Relaxed crystal structures

PtPb2 (I4/mmm), relaxed in r2SCAN:
{"group": "I4/mmm", "cell": {"a": 3.419, "c": 13.08}, "sites": [["Pt", "2a", 0, 0, 0], ["Pb", "4e", 0, 0, 0.3702]]}

IrPb2 (Fm-3m), relaxed in r2SCAN:
{"group": "Fm-3m", "cell": {"a": 6.633}, "sites": [["Ir", "4a", 0, 0, 0], ["Pb", "8c", 0.25, 0.25, 0.25]]}

PtPb2 (Pa-3), relaxed in r2SCAN:
{"group": "Pa-3", "cell": {"a": 6.777}, "sites": [["Pt", "4a", 0, 0, 0], ["Pb", "8c", 0.3643, 0.3643, 0.3643]]}

IrPb2 (Fd-3m), relaxed in r2SCAN:
{"group": "Fd-3m", "origin": 2, "cell": {"a": 11.007}, "sites": [["Ir", "16d", 0.5, 0.5, 0.5], ["Pb", "32e", 0.2503, 0.2503, 0.2503]]}

PtPb2 (Pnnm), relaxed in r2SCAN:
{"group": "Pnnm", "cell": {"a": 6.22, "b": 6.654, "c": 3.83}, "sites": [["Pt", "2a", 0, 0, 0], ["Pb", "4g", 0.2125, 0.3662, 0]]}

TaPb2 (I4/mmm), relaxed in r2SCAN:
{"group": "I4/mmm", "cell": {"a": 4.451, "c": 8.301}, "sites": [["Ta", "2a", 0, 0, 0], ["Pb", "4d", 0, 0.5, 0.25]]}
